Relaxed structures: amorphous In48Sn26Zn26 oxide

A learned potential made each cell by melting and quenching, and DFT then relaxed it at 0 K.

A cell of the glass, with its volume free (In20O63Sn11Zn11), relaxed in r2SCAN+rVV10:
105
Lattice="10.9697 0 0 0 10.9697 0 0 0 10.9697" pbc="T T T"
O 5.17 4.183 0.069
O 0.283 5.254 0.075
O 8.329 4.084 0.279
O 7.237 9.303 0.338
O 1.554 10.439 0.387
O 9.419 0.156 0.5
Sn 8.9 2.122 0.507
O 4.358 9.172 0.671
Zn 3.682 5.204 1.049
Zn 0.993 3.713 1.109
O 10.133 8.771 1.097
O 4.924 0.766 1.225
In 5.874 7.763 1.189
Zn 6.691 4.164 1.305
In 0.066 6.935 1.253
O 10.538 2.521 1.623
O 2.005 7.63 1.593
O 2.363 1.575 1.903
Sn 8.57 9.781 1.902
In 3.165 10.488 1.971
O 7.612 2.335 2.101
O 2.424 4.409 2.271
O 4.755 6.419 2.285
O 7.625 7.932 2.536
O 5.085 3.369 2.838
In 0.39 1.145 2.94
In 5.983 1.238 2.908
O 7.373 5.052 2.915
O 6.978 10.356 3.028
O 10.355 6.17 3.06
O 9.823 10.615 3.321
Sn 3.136 2.842 3.405
In 2.983 7.362 3.365
O 4.207 9.22 3.561
Sn 8.491 6.542 3.731
O 1.82 10.515 3.706
O 4.137 1.048 4.042
In 8.002 3.369 4.008
In 5.389 5.222 4.019
O 1.4 2.379 4.33
O 9.649 2.237 4.385
In 6.268 8.804 4.388
Zn 0.195 9.499 4.385
O 1.344 7.926 4.541
O 6.884 1.64 4.758
O 3.95 6.427 4.913
O 6.805 6.832 4.906
O 9.483 7.969 4.854
Sn 3.461 10.424 5.123
In 8.696 0.546 5.233
O 3.854 3.671 5.218
O 9.311 5.218 5.302
Sn 0.019 6.644 5.261
In 10.956 3.496 5.393
O 6.639 4.182 5.483
O 1.213 5.118 5.568
O 7.594 9.758 5.759
In 5.393 2.494 6.017
O 10.335 10.43 5.993
O 4.92 9.119 6.104
In 3.159 5.288 6.455
O 2.11 10.079 6.536
O 4.479 0.641 6.676
In 7.229 5.692 6.812
In 9.212 8.854 6.916
Zn 0.602 0.553 6.997
O 10.627 2.326 7.039
O 10.946 7.653 7.081
In 6.279 10.596 7.149
O 7.781 1.047 7.23
O 5.195 5.954 7.632
O 2.61 7.007 7.639
O 7.796 7.486 7.687
O 2.075 1.642 7.909
In 4.635 7.943 7.881
Sn 1.492 8.672 7.945
O 5.545 2.994 8.051
Zn 3.219 0.091 8.232
O 2.55 4.246 8.187
O 8.002 4.585 8.419
Zn 3.702 2.721 8.546
O 10.934 4.902 8.459
In 7.618 2.546 8.592
Sn 0.682 2.979 8.629
O 0.627 10.39 8.679
O 6.106 9.401 8.838
O 3.294 9.223 8.898
O 9.198 9.373 9.089
In 1.658 5.854 9.36
Zn 5.159 5.427 9.527
O 9.746 2.668 9.629
Sn 7.774 8.063 9.639
O 4.062 1.074 9.793
Sn 9.432 4.968 9.843
O 0.972 7.959 9.87
O 6.211 6.946 10.275
O 7.042 1.541 10.385
O 1.664 2.922 10.371
O 3.424 6.265 10.384
Sn 10.769 9.802 10.421
O 9.111 6.812 10.465
In 5.645 10.586 10.564
Zn 2.261 1.196 10.848
Zn 2.817 8.241 10.817
Zn 5.186 2.304 10.928

A cell of the glass, with its volume free (In20O60Sn10Zn10), relaxed in r2SCAN+rVV10:
100
Lattice="10.8319 0 0 0 10.8319 0 0 0 10.8319" pbc="T T T"
O 5.635 8.031 0.04
O 7.556 6.16 0.095
O 10.413 0.579 0.15
O 0.096 8.064 0.22
O 10.218 3.214 0.333
O 2.225 2.056 0.398
Sn 8.947 4.776 0.357
O 7.339 3.476 0.486
O 6.896 0.371 0.606
In 3.104 3.988 0.726
Zn 5.928 6.269 1.069
Zn 8.799 10.642 1.059
Zn 2.904 0.428 1.332
Sn 5.979 2.165 1.3
In 5.398 9.69 1.277
Sn 0.451 1.908 1.503
O 1.957 5.58 1.682
Zn 3.025 7.245 1.851
O 9.681 5.829 2.014
O 4.635 0.753 2.11
O 4.655 3.504 2.051
Sn 10.429 7.77 2.177
O 1.443 8.303 2.571
O 4.058 8.693 2.624
O 9.432 9.455 2.578
O 1.501 0.38 2.709
O 4.93 6.266 2.679
O 9.766 1.418 2.778
O 1.55 3.114 2.824
O 6.851 1.779 3.084
O 6.326 9.61 3.318
O 7.512 7.239 3.566
O 7.365 4.388 3.689
In 1.141 4.981 3.741
In 5.277 4.442 3.823
In 8.51 2.636 3.88
Sn 5.543 7.773 3.99
In 2.575 9.421 3.961
In 10.589 10.685 4.015
In 5.404 0.639 4.061
Zn 8.053 9.05 4.126
Sn 8.733 5.76 4.169
O 10.263 7.06 4.189
O 10.047 4.168 4.316
In 2.389 2.068 4.473
O 2.129 6.562 4.682
O 4.49 2.742 4.811
O 3.443 0.307 4.889
O 5.259 6.022 5.272
O 4.093 8.623 5.307
O 9.054 10.12 5.283
O 0.997 9.267 5.389
O 0.662 1.171 5.471
O 1.687 3.793 5.619
Zn 0.596 7.361 5.75
O 8.727 2.176 5.913
Zn 10.638 2.923 5.95
O 6.564 8.316 5.859
O 6.199 0.431 5.995
O 8.393 5.599 6.234
In 3.496 6.791 6.175
Zn 6.673 6.458 6.62
In 4.716 2.129 6.819
In 8.224 0.188 6.901
Sn 5.304 9.569 6.892
In 0.992 10.572 7.036
O 0.479 5.868 7.116
Zn 7.834 3.217 7.225
O 5.989 3.562 7.508
Sn 1.81 4.222 7.747
O 3.317 5.587 7.744
O 3.017 2.644 7.863
O 10.816 3.198 7.923
O 4.014 8.35 7.945
O 4.603 0.359 8.039
Sn 9.526 5.725 7.978
O 9.985 10.704 8.13
O 9.022 7.658 8.279
O 0.987 8.57 8.342
O 6.853 9.684 8.263
O 6.216 6.364 8.475
O 7.951 1.565 8.578
O 1.832 0.268 8.811
O 8.343 4.314 8.816
In 9.963 1.862 9.349
In 4.301 6.658 9.307
In 6.273 0.563 9.416
Sn 10.164 9.008 9.368
In 2.714 9.303 9.405
Zn 3.192 1.514 9.459
In 6.257 4.192 9.494
In 7.291 7.873 9.576
O 1.999 4.552 9.784
O 10.182 5.713 9.889
O 5.151 2.249 10.203
O 8.552 9.301 10.464
In 1.177 6.28 10.567
O 2.862 7.513 10.571
O 4.755 5.124 10.651
O 3.87 10.408 10.714

A cell of the glass, with its volume free (In18O59Sn11Zn10), relaxed in r2SCAN+rVV10:
98
Lattice="10.748 0 0 0 10.748 0 0 0 10.748" pbc="T T T"
Sn 7.236 9.048 0.145
O 4.104 5.279 0.327
O 0.577 0.873 0.378
O 6.527 1.729 0.526
O 0.094 8.706 0.588
In 10.336 2.86 0.819
O 6.74 7.165 0.752
Zn 2.468 5.924 1.093
In 4.676 1.18 1.247
O 2.716 7.926 1.235
O 5.654 9.843 1.177
Sn 9.93 10.466 1.227
O 6.655 4.44 1.381
Sn 8.084 5.851 1.707
O 8.361 9.306 1.791
O 9.156 1.421 1.998
Zn 4.808 4.531 2.028
O 3.174 0.039 2.092
In 7.48 2.689 2.212
O 9.237 4.152 2.224
O 1.073 2.924 2.318
In 4.135 8.906 2.328
In 0.902 8.084 2.545
O 4.04 2.838 2.607
O 1.586 5.967 2.845
O 9.842 6.935 2.792
O 0.322 10.162 2.974
O 6.171 1.19 3.062
In 1.803 1.161 3.157
In 7.106 10.143 3.237
O 4.468 6.057 3.26
O 7.351 6.697 3.366
In 0.289 4.371 3.545
O 2.677 8.231 3.987
O 5.422 9.136 3.994
O 6.561 3.729 4.151
In 4.853 2.154 4.367
Sn 2.88 6.154 4.506
Sn 8.856 7.438 4.492
O 8.581 9.352 4.466
Zn 10.02 0.038 4.688
In 6.095 5.733 4.651
O 3.282 0.688 4.886
O 8.313 1.055 4.949
O 9.465 4.433 4.904
O 0.684 1.58 4.971
O 1.927 4.458 5
In 3.924 9.276 5.383
In 7.963 2.99 5.503
O 10.452 6.984 5.685
O 4.483 5.404 5.872
O 7.613 6.603 5.978
O 5.911 1.912 6.125
O 0.264 9.962 6.246
Sn 1.744 0.687 6.44
O 2.542 7.068 6.379
In 7.177 0.241 6.55
Sn 9.763 5.329 6.654
Zn 0.997 8.205 6.687
Zn 2.294 3.847 6.758
O 5.22 8.18 6.871
O 8.115 9.259 7.068
O 2.954 9.899 7.081
O 8.511 3.819 7.32
O 2.889 2.093 7.505
O 0.476 4.317 7.57
Sn 4.141 6.478 7.554
Zn 4.845 2.115 7.762
Sn 7.242 7.651 7.837
O 8.578 1.153 7.868
O 0.582 0.994 8.223
O 8.944 6.28 8.191
Zn 10.109 2.677 8.326
O 3.314 4.754 8.301
In 9.752 10.067 8.27
O 5.876 0.483 8.39
O 6.077 6.069 8.549
O 0.426 8.476 8.574
In 4.43 9.64 8.592
O 6.127 3.2 8.931
In 7.695 4.662 9.178
Zn 1.555 4.847 9.206
O 3.649 7.601 9.184
O 6.058 8.649 9.331
Sn 7.386 1.534 9.53
O 8.51 8.347 9.467
Sn 1.949 1.407 9.734
Zn 4.429 3.861 9.803
O 2.872 10.342 9.81
O 8.854 2.928 9.933
O 0.952 3.183 9.943
In 10.065 7.101 9.91
In 1.922 8.5 10.113
O 3.713 2.137 10.325
O 1.209 6.313 10.339
O 8.563 10.708 10.265
Zn 5.197 6.79 10.377
O 8.93 5.564 10.688

A cell of the glass, with its volume free (In20O61Sn10Zn11), relaxed in r2SCAN+rVV10:
102
Lattice="10.8802 0 0 0 10.8802 0 0 0 10.8802" pbc="T T T"
O 10.052 0.267 0.234
O 8.843 5.783 0.331
O 1.945 8.583 0.442
Zn 5.776 0.438 0.451
O 9.275 2.955 0.568
O 4.231 6.905 0.809
Zn 4.84 5.115 0.941
O 0.979 5.579 0.891
In 3.014 2.521 1.03
In 0.343 7.467 1.204
O 6.928 7.994 1.151
In 10.75 4.035 1.709
O 6.899 4.738 1.793
In 9.291 1.013 2.001
In 2.229 9.854 1.968
Sn 8.074 6.499 2.144
O 5.902 0.043 2.323
O 4.356 3.687 2.32
O 9.512 8.011 2.265
O 2.969 0.87 2.386
Zn 4.946 7.69 2.394
O 1.742 3.402 2.512
Zn 7.097 9.391 2.48
O 0.384 10.676 2.726
In 6.15 3.186 3.086
O 9.421 5.173 3.053
O 7.815 2.047 3.191
O 10.35 2.423 3.162
O 1.113 8.167 3.255
O 3.67 9.073 3.37
O 8.561 10.321 3.431
O 3.821 6.397 3.534
O 6.653 7.208 3.472
In 1.274 1.544 3.782
In 4.444 0.15 3.92
In 2.75 4.544 3.858
Sn 10.286 9.248 3.886
In 8.998 3.543 4.393
Sn 2.615 7.686 4.584
O 5.549 1.85 4.743
In 7.385 0.521 4.915
O 6.812 4.28 4.938
In 5.719 6.196 4.999
O 5.854 9.948 5.083
O 2.778 0.726 5.178
O 1.631 3.123 5.169
O 9.566 7.971 5.204
O 1.669 5.966 5.274
O 4.178 4.551 5.362
O 0.001 10.784 5.36
Zn 10.577 6.363 5.639
O 8.728 1.924 5.824
O 4.141 7.407 6.049
O 9.643 4.598 6.096
O 1.616 8.507 6.15
Sn 5.451 3.253 6.218
Zn 1.822 10.338 6.246
O 6.825 7.233 6.546
Sn 2.258 2.262 6.842
Zn 8.597 8.282 6.901
In 5.494 8.881 6.869
O 8.066 10.362 6.864
Sn 9.862 0.586 6.977
In 3.171 5.747 7.069
Zn 0.146 4.17 7.324
Zn 8.472 3.383 7.396
O 0.284 2.134 7.494
O 4.139 2.346 7.47
O 10.356 6.959 7.565
O 6.666 2.615 7.655
O 5.083 4.867 7.657
O 2.064 4.123 7.781
O 2.207 0.539 7.896
O 5.312 10.637 7.989
In 0.889 8.344 8.264
O 10.445 10.027 8.298
In 6.505 6.172 8.436
O 8.959 1.678 8.549
In 7.096 0.727 8.604
O 2.787 9.093 8.685
O 8.158 4.783 8.769
O 8.037 7.672 8.916
O 5.269 7.831 8.942
O 2.423 6.584 8.976
Sn 3.673 10.84 9.112
O 10.674 4.637 9.22
In 5.008 3.271 9.279
Sn 9.524 6.305 9.322
In 10.493 1.937 9.894
In 1.736 4.761 9.944
Zn 9.405 9.692 10.008
O 10.493 7.939 10.123
O 6.031 5.015 10.2
Sn 3.565 7.924 10.158
Zn 6.662 8.55 10.21
O 7.392 10.344 10.241
O 4.13 1.477 10.331
O 6.618 2.301 10.45
O 3.581 4.114 10.583
O 1.193 2.767 10.823
Sn 7.692 4.046 10.819
O 4.384 9.779 10.751

A cell of the glass, with its volume free (In20O63Sn11Zn11), relaxed in r2SCAN+rVV10:
105
Lattice="11.0313 0 0 0 11.0313 0 0 0 11.0313" pbc="T T T"
In 6.051 2.032 0.117
O 10.791 3.225 0.093
Sn 1.654 7.132 0.304
O 8.019 2.634 0.413
O 9.717 0.455 0.69
Zn 3.192 1.158 0.652
In 3.835 9.438 0.661
In 4.521 5.67 0.774
O 8.966 5.765 0.881
O 6.275 6.74 1.026
Zn 8.804 9.738 1.045
O 3.439 7.478 1.215
O 5.653 3.849 1.297
O 0.711 5.537 1.284
Zn 0.571 0.48 1.371
O 2.67 3.006 1.413
O 4.88 1.138 1.685
In 7.617 4.459 1.747
O 0.582 8.27 1.73
O 2.416 10.529 1.839
O 5.585 9.411 1.986
Zn 8.812 1.563 2.142
In 10.231 6.758 2.339
O 8.726 8.35 2.46
In 1.561 4.169 2.781
O 3.706 5.145 2.786
O 7.916 10.946 2.776
In 4.472 3.03 2.942
In 6.601 7.734 2.873
Sn 5.888 0.037 3.085
O 8.474 3.141 3.128
O 10.967 10.919 3.103
Sn 1.466 9.409 3.267
O 7.21 5.727 3.375
O 0.056 3.004 3.688
O 5.996 1.842 3.924
O 1.304 5.978 3.934
O 2.962 8.406 4.034
In 9.281 9.728 4.053
O 2.783 2.772 4.166
O 9.709 5.832 4.166
Sn 3.278 6.51 4.237
O 5.244 7.003 4.549
O 0.019 8.416 4.476
Sn 9.512 3.826 4.714
In 0.626 1.318 4.811
O 5.096 10.321 4.775
O 1.873 10.67 4.929
O 7.525 8.742 4.957
Sn 6.342 5.386 5.092
O 5.101 3.876 5.194
Sn 0.105 6.535 5.502
O 10.232 10.663 5.694
O 7.761 3.994 5.8
O 3.011 5.406 5.898
In 6.358 2.231 5.985
Zn 3.483 10.907 5.973
O 9.874 2.242 6.075
Sn 3.252 3.365 6.072
O 10.624 4.739 6.293
Sn 6.326 9.793 6.266
O 7.409 0.427 6.353
O 1.504 2.412 6.481
Zn 8.104 7.556 6.452
In 0.686 9.341 6.501
O 4.286 1.621 6.626
O 1.439 7.343 6.808
O 9.908 7.616 6.788
O 6.815 6.182 6.864
In 9.351 0.491 7.32
O 4.799 10.146 7.48
Sn 0.004 3.207 7.557
O 2.202 10.303 7.578
O 7.112 8.726 7.872
O 6.33 2.912 8.044
O 3.356 4.003 7.989
In 2.49 5.927 8.049
In 7.651 4.579 8.134
Zn 5.827 7.061 8.367
O 3.989 7.318 8.416
O 10.626 9.81 8.395
O 10.957 1.456 8.631
Zn 3.407 9.087 8.579
In 4.713 0.924 8.656
O 9.33 3.526 8.806
O 0.921 4.452 8.864
In 9.826 7.991 8.935
Zn 4.928 4.007 9.008
O 8.434 0.662 9.117
O 8.695 6.194 9.15
In 1.275 10.734 9.406
O 6.106 5.44 9.531
Zn 7.382 10.072 9.47
O 0.198 6.88 9.966
O 3.539 10.778 10.031
O 6.071 0.229 10.136
O 4.211 2.48 10.101
Sn 9.566 1.898 10.201
O 2.079 8.804 10.247
In 10.239 5.073 10.313
In 1.925 3.449 10.515
O 2.855 5.459 10.487
O 8.401 8.722 10.463
Zn 7.619 6.83 10.718
O 1.41 1.204 10.833

A cell of the glass, with its volume free (In20O63Sn11Zn11), relaxed in r2SCAN+rVV10:
105
Lattice="10.9588 0 0 0 10.9588 0 0 0 10.9588" pbc="T T T"
Zn 0.491 9.093 0.046
O 9.741 10.077 0.279
In 2.904 0.49 0.368
Zn 8.614 8.426 0.516
Zn 5.836 10.573 0.453
In 7.19 2.409 0.745
O 5.055 7.004 0.903
O 0.607 4.831 1.141
In 9.524 5.47 1.132
O 4.057 9.761 1.112
Sn 3.706 3.489 1.16
O 5.669 3.93 1.281
O 1.353 10.482 1.378
Sn 10.578 0.606 1.452
O 7.14 9.336 1.471
O 1.952 7.526 1.592
O 8.744 1.407 1.9
O 8.355 3.929 1.912
O 6.17 0.955 2.132
O 3.525 1.718 2.105
Zn 3.544 6.423 2.121
O 9.76 7.21 2.403
In 5.925 8.018 2.51
O 0.282 2.291 2.57
O 3.063 4.655 2.63
O 7.105 6.285 2.655
In 2.667 9.36 2.704
In 7.801 10.682 2.969
O 9.888 10.522 3.176
Sn 9.446 2.764 3.341
In 1.169 4.368 3.337
In 6.632 4.394 3.354
Zn 0.41 7.616 3.55
O 4.053 7.774 3.497
Sn 4.903 1.302 3.653
O 5.024 3.307 3.912
O 10.126 4.621 3.93
Sn 8.54 6.907 3.99
O 3.88 10.512 4.013
O 7.337 8.589 4.081
O 1.094 9.34 4.097
O 7.766 2.884 4.383
O 1.719 6.451 4.48
O 6.59 0.22 4.723
Sn 10.756 10.648 5.031
O 7.543 5.56 5.12
O 9.911 1.653 5.176
O 10.06 7.301 5.198
O 1.74 3.899 5.368
Sn 3.501 7.284 5.433
O 1.366 0.883 5.492
O 4.161 1.626 5.564
In 3.829 3.724 5.629
O 4.716 5.63 5.602
Zn 8.718 4.192 5.806
O 8.835 10.161 5.774
Sn 3.061 10.91 5.844
Sn 6.804 9.423 5.903
In 7.995 1.26 6.181
O 5.247 8.169 6.174
Zn 0.544 2.602 6.284
In 0.588 5.753 6.271
O 2.683 8.985 6.251
In 6.404 6.169 6.814
Zn 9.612 8.486 6.796
O 10.292 4.121 6.909
O 7.446 3.064 7
O 7.667 7.952 7.004
O 2.492 6.543 7.071
O 0.103 9.969 7.094
O 6.825 10.758 7.511
O 10.871 7.24 7.744
O 3.464 0.191 7.773
O 4.002 3.801 7.757
O 8.098 5.488 8.005
In 1.648 8.5 8.028
O 1.261 2.263 8.193
O 9.235 1.384 8.28
Sn 8.452 3.561 8.624
Zn 5.182 10.787 8.612
In 0.271 0.5 8.651
In 3.354 2.11 8.67
In 3.466 5.597 8.693
O 5.53 6.352 8.839
Zn 6.718 8.072 8.855
In 9.474 6.574 9.15
O 1.405 5.136 9.272
In 8.351 10.693 9.309
O 8.536 8.633 9.38
O 1.471 9.996 9.57
O 2.715 7.5 9.682
O 5.565 9.271 9.744
O 7.011 3.66 10.011
O 9.741 4.379 9.962
O 4.494 1.006 10.087
In 0.634 3.377 10.076
O 7.128 0.749 10.491
O 10.905 1.478 10.608
O 2.523 2.586 10.719
O 10.789 7.252 10.713
Zn 4.153 8.325 10.66
In 6.19 5.514 10.767
O 3.505 5.149 10.906
O 8.088 6.516 10.925
Sn 1.594 6.263 10.957
